Relaxed structures: P-3m1 TiSe2(0001) on F-43m CdS(100)

10 cells of TiSe2(0001) on 6 of CdS(100), with [1-100] along [001]; the film is strained by −0.8% and −4.6% in the plane and +2.1% along its normal. The learned potential PET-MAD placed the film on the substrate, for up to three pairs of terminations. DFT then relaxed up to 6 Å on each side of the interface, with the rest of the substrate held and the rest of the film rigid, and the same atoms of each slab alone.

The interface (48 Cd, 48 S, 40 Se and 20 Ti atoms), relaxed in r2SCAN+rVV10:
156
Lattice="4.1451 4.1451 0 -12.4352 12.4352 0 0 0 48" pbc="T T F"
Cd 0.002 8.282 7.403
Cd -4.143 12.427 7.403
Cd -8.288 16.572 7.403
S -1.817 4.143 7.604
S 1.823 4.144 7.607
S -5.962 8.288 7.604
S -2.323 8.289 7.607
S -10.107 12.433 7.604
S -6.468 12.434 7.607
Cd -2.072 2.071 9.097
Cd -6.217 6.216 9.097
Cd -2.072 6.214 9.094
Cd -10.362 10.361 9.097
Cd -6.217 10.359 9.094
Cd -10.362 14.504 9.094
S 0.001 2.061 10.579
S -4.144 6.206 10.579
S 0 6.23 10.579
S -8.289 10.351 10.579
S -4.145 10.375 10.579
S -8.29 14.52 10.579
Cd 0 0 12.029
Cd -4.145 4.145 12.029
Cd 0 4.145 12.029
Cd -8.29 8.29 12.029
Cd -4.145 8.29 12.029
Cd -8.29 12.435 12.029
S -2.072 4.145 13.494
S 2.072 4.145 13.494
S -6.218 8.29 13.494
S -2.073 8.29 13.494
S -10.363 12.435 13.494
S -6.218 12.435 13.494
Cd -2.072 2.072 14.96
Cd 2.073 2.073 14.96
Cd -6.218 6.218 14.96
Cd -2.072 6.218 14.96
Cd -10.363 10.363 14.96
Cd -6.218 10.363 14.96
S 0 2.072 16.425
S -4.145 6.218 16.425
S 0 6.218 16.425
S -8.29 10.363 16.425
S -4.145 10.363 16.425
S -8.29 14.508 16.425
Cd 0 0 17.891
Cd -4.145 4.145 17.891
Cd 0 4.145 17.891
Cd -8.29 8.29 17.891
Cd -4.145 8.29 17.891
Cd -8.29 12.435 17.891
S -2.072 4.145 19.356
S 2.072 4.145 19.356
S -6.218 8.29 19.356
S -2.073 8.29 19.356
S -10.363 12.435 19.356
S -6.218 12.435 19.356
Cd -2.072 2.072 20.822
Cd 2.072 2.072 20.822
Cd -6.218 6.218 20.822
Cd -2.072 6.218 20.822
Cd -10.363 10.363 20.822
Cd -6.218 10.363 20.822
S 0 2.072 22.287
S -4.145 6.218 22.287
S 0 6.218 22.287
S -8.29 10.363 22.287
S -4.145 10.363 22.287
S -8.29 14.508 22.287
Cd 0 0 23.753
Cd -4.145 4.145 23.753
Cd 0 4.145 23.753
Cd -8.29 8.29 23.753
Cd -4.145 8.29 23.753
Cd -8.29 12.435 23.753
S -2.061 4.146 25.211
S 2.058 4.147 25.207
S -6.207 8.299 25.212
S -2.082 8.287 25.211
S -10.348 12.44 25.206
S -6.229 12.444 25.21
Cd 2.076 2.075 26.677
Cd -6.215 6.221 26.675
Cd -2.055 6.217 26.686
Cd 2.062 6.219 26.677
Cd -10.35 10.369 26.68
Cd -6.232 10.374 26.683
S -0.008 1.797 28.147
S -4.136 5.966 28.155
S 0.006 6.445 28.196
S -8.291 10.149 28.194
S -4.15 10.618 28.151
S -8.278 14.794 28.151
Cd 0.021 4.118 28.58
Cd -4.141 8.293 28.563
Cd -8.314 12.474 28.596
Se 0.844 3.256 31.418
Se -1.651 5.733 31.415
Se 1.674 6.562 31.412
Se -0.824 9.042 31.429
Se -6.606 10.69 31.416
Se -3.303 11.527 31.435
Se -9.115 13.177 31.416
Se -5.791 14.005 31.407
Se -8.281 16.51 31.405
Se -4.14 8.217 31.465
Ti -0.554 1.835 32.976
Ti -3.039 4.328 32.971
Ti 0.275 5.174 32.989
Ti -5.541 6.794 33.008
Ti -2.192 7.635 33.002
Ti -8.01 9.3 32.975
Ti -4.702 10.154 33.014
Ti -10.518 11.768 32.967
Ti -7.178 12.606 32.979
Ti -9.662 15.117 32.968
Se -1.116 3.766 34.536
Se 2.198 4.593 34.536
Se -3.605 6.248 34.549
Se -8.591 11.228 34.532
Se -11.063 13.716 34.521
Se -7.761 14.534 34.531
Se -0.281 7.08 34.553
Se -6.101 8.741 34.554
Se -2.787 9.556 34.563
Se -5.274 12.068 34.554
Se 0.79 3.186 37.568
Se -1.697 5.673 37.568
Se 1.619 6.502 37.568
Se -4.184 8.16 37.568
Se -0.868 8.989 37.568
Se -6.671 10.647 37.568
Se -3.355 11.476 37.568
Se -9.158 13.134 37.568
Se -5.842 13.963 37.568
Se -8.329 16.45 37.568
Ti -0.608 1.783 39.123
Ti -3.095 4.27 39.123
Ti 0.221 5.099 39.123
Ti -5.583 6.757 39.123
Ti -2.267 7.586 39.123
Ti -8.07 9.244 39.123
Ti -4.754 10.073 39.123
Ti -10.557 11.731 39.123
Ti -7.241 12.56 39.123
Ti -9.728 15.047 39.123
Se -1.172 3.712 40.678
Se 2.144 4.541 40.678
Se -3.659 6.199 40.678
Se -0.343 7.028 40.678
Se -6.146 8.686 40.678
Se -2.83 9.515 40.678
Se -8.633 11.173 40.678
Se -5.317 12.002 40.678
Se -11.12 13.66 40.678
Se -7.804 14.489 40.678

The strained slab of P-3m1 TiSe2(0001) alone (40 Se and 20 Ti atoms), relaxed in r2SCAN+rVV10:
60
Lattice="4.1451 4.1451 0 -12.4352 12.4352 0 0 0 22.4" pbc="T T F"
Se 0.873 3.269 6.487
Se -1.614 5.756 6.486
Se 1.701 6.586 6.487
Se -4.101 8.243 6.486
Se -0.786 9.073 6.486
Se -6.588 10.73 6.487
Se -3.273 11.559 6.486
Se -9.075 13.217 6.487
Se -5.759 14.047 6.487
Se -8.247 16.534 6.487
Ti -0.524 1.872 8.053
Ti -3.011 4.359 8.053
Ti 0.303 5.19 8.053
Ti -5.498 6.845 8.053
Ti -2.184 7.676 8.053
Ti -7.985 9.332 8.053
Ti -4.671 10.163 8.053
Ti -10.472 11.82 8.053
Ti -7.158 12.65 8.053
Ti -9.645 15.138 8.053
Se -1.09 3.797 9.609
Se 2.227 4.625 9.609
Se -3.577 6.285 9.609
Se -0.26 7.113 9.609
Se -6.064 8.771 9.609
Se -2.747 9.599 9.609
Se -8.551 11.258 9.609
Se -5.234 12.086 9.609
Se -11.038 13.745 9.609
Se -7.721 14.573 9.609
Se 0.83 3.232 12.678
Se -1.657 5.719 12.678
Se 1.659 6.548 12.678
Se -4.144 8.206 12.678
Se -0.828 9.035 12.678
Se -6.631 10.693 12.678
Se -3.315 11.522 12.678
Se -9.118 13.18 12.678
Se -5.802 14.009 12.678
Se -8.289 16.496 12.678
Ti -0.568 1.829 14.233
Ti -3.055 4.316 14.233
Ti 0.261 5.145 14.233
Ti -5.543 6.803 14.233
Ti -2.226 7.632 14.233
Ti -8.03 9.29 14.233
Ti -4.713 10.119 14.233
Ti -10.517 11.777 14.233
Ti -7.2 12.606 14.233
Ti -9.688 15.093 14.233
Se -1.132 3.758 15.787
Se 2.184 4.587 15.787
Se -3.619 6.245 15.787
Se -0.303 7.074 15.787
Se -6.106 8.732 15.787
Se -2.79 9.561 15.787
Se -8.593 11.219 15.787
Se -5.277 12.048 15.787
Se -11.08 13.706 15.787
Se -7.764 14.535 15.787

The interface (48 Cd, 48 S, 40 Se and 20 Ti atoms), relaxed in r2SCAN+rVV10:
156
Lattice="4.1451 4.1451 0 -12.4352 12.4352 0 0 0 50.4" pbc="T T F"
S 1.972 4.136 7.242
S -2.173 8.281 7.242
S -6.318 12.426 7.242
Cd 2.097 2.537 9
Cd 2.101 5.748 8.988
Cd -2.048 6.682 9
Cd -2.044 9.894 8.988
Cd -6.193 10.827 9
Cd -6.189 14.039 8.988
S 0.008 2.068 10.403
S -4.137 6.213 10.403
S 0.016 6.221 10.4
S -8.282 10.358 10.403
S -4.129 10.366 10.4
S -8.274 14.511 10.4
Cd -4.126 4.144 11.877
Cd -0.021 4.146 11.871
Cd -8.271 8.289 11.877
Cd -4.167 8.291 11.871
Cd -12.416 12.434 11.877
Cd -8.312 12.436 11.871
S -2.072 4.145 13.33
S 2.072 4.145 13.33
S -6.218 8.29 13.33
S -2.073 8.29 13.33
S -10.363 12.435 13.33
S -6.218 12.435 13.33
Cd -2.072 2.072 14.795
Cd 2.073 2.073 14.795
Cd -6.218 6.218 14.795
Cd -2.072 6.218 14.795
Cd -10.363 10.363 14.795
Cd -6.218 10.363 14.795
S 0 2.072 16.261
S -4.145 6.218 16.261
S 0 6.218 16.261
S -8.29 10.363 16.261
S -4.145 10.363 16.261
S -8.29 14.508 16.261
Cd 0 0 17.726
Cd -4.145 4.145 17.726
Cd 0 4.145 17.726
Cd -8.29 8.29 17.726
Cd -4.145 8.29 17.726
Cd -8.29 12.435 17.726
S -2.072 4.145 19.192
S 2.072 4.145 19.192
S -6.218 8.29 19.192
S -2.073 8.29 19.192
S -10.363 12.435 19.192
S -6.218 12.435 19.192
Cd -2.072 2.072 20.657
Cd 2.072 2.072 20.657
Cd -6.218 6.218 20.657
Cd -2.072 6.218 20.657
Cd -10.363 10.363 20.657
Cd -6.218 10.363 20.657
S 0 2.072 22.123
S -4.145 6.218 22.123
S 0 6.218 22.123
S -8.29 10.363 22.123
S -4.145 10.363 22.123
S -8.29 14.508 22.123
Cd 0 0 23.588
Cd -4.145 4.145 23.588
Cd 0 4.145 23.588
Cd -8.29 8.29 23.588
Cd -4.145 8.29 23.588
Cd -8.29 12.435 23.588
S -2.072 4.145 25.054
S 2.072 4.145 25.054
S -6.218 8.29 25.054
S -2.073 8.29 25.054
S -10.363 12.435 25.054
S -6.218 12.435 25.054
Cd 2.071 2.085 26.495
Cd -2.083 6.236 26.509
Cd 2.066 6.202 26.499
Cd -2.069 10.347 26.508
Cd -6.218 10.38 26.507
Cd -6.225 14.489 26.507
S -0.002 2.075 27.964
S -4.148 6.218 27.996
S 0 6.236 27.972
S -8.294 10.361 27.962
S -4.142 10.358 27.974
S -8.306 14.49 27.971
Cd -12.005 12.439 29.349
Cd -3.671 4.146 29.395
Cd -0.427 4.156 29.357
Cd -7.864 8.285 29.374
Cd -4.618 8.292 29.387
Cd -8.759 12.428 29.377
S -2.026 4.134 31.116
S -6.246 8.378 31.12
S -10.401 12.284 31.096
Se 0.371 3.52 34.029
Se 3.694 4.345 34.027
Se 1.191 6.828 34.049
Se -1.284 9.322 34.031
Se -7.088 10.981 34.032
Se -3.777 11.804 34.043
Se -6.259 14.294 34.041
Se -2.117 6.014 34.055
Se -4.59 8.492 34.054
Se -9.564 13.476 34.066
Ti -1.036 2.131 35.592
Ti 2.286 2.962 35.605
Ti -3.518 4.618 35.605
Ti -0.207 5.445 35.61
Ti -6.005 7.107 35.6
Ti -2.686 7.934 35.621
Ti -8.492 9.594 35.6
Ti -5.178 10.422 35.607
Ti -10.974 12.082 35.605
Ti -7.658 12.91 35.615
Se 0.893 1.56 37.155
Se -1.589 4.038 37.16
Se 1.728 4.874 37.16
Se -4.08 6.53 37.164
Se -0.757 7.362 37.171
Se -6.566 9.018 37.158
Se -3.247 9.853 37.165
Se -9.048 11.502 37.163
Se -5.731 12.335 37.167
Se -8.218 14.83 37.166
Se 0.297 3.446 40.231
Se 3.613 4.275 40.231
Se -2.19 5.933 40.231
Se 1.126 6.762 40.231
Se -4.677 8.421 40.231
Se -1.361 9.249 40.231
Se -7.164 10.908 40.231
Se -3.848 11.736 40.231
Se -9.651 13.395 40.231
Se -6.335 14.224 40.231
Ti -1.101 2.043 41.786
Ti 2.215 2.872 41.786
Ti -3.588 4.53 41.786
Ti -0.272 5.359 41.786
Ti -6.075 7.017 41.786
Ti -2.759 7.846 41.786
Ti -8.562 9.504 41.786
Ti -5.246 10.333 41.786
Ti -11.05 11.991 41.786
Ti -7.733 12.82 41.786
Se 0.822 1.486 43.341
Se -1.665 3.973 43.341
Se 1.651 4.802 43.341
Se -4.152 6.46 43.341
Se -0.836 7.289 43.341
Se -6.639 8.947 43.341
Se -3.323 9.776 43.341
Se -9.126 11.434 43.341
Se -5.81 12.263 43.341
Se -8.297 14.75 43.341
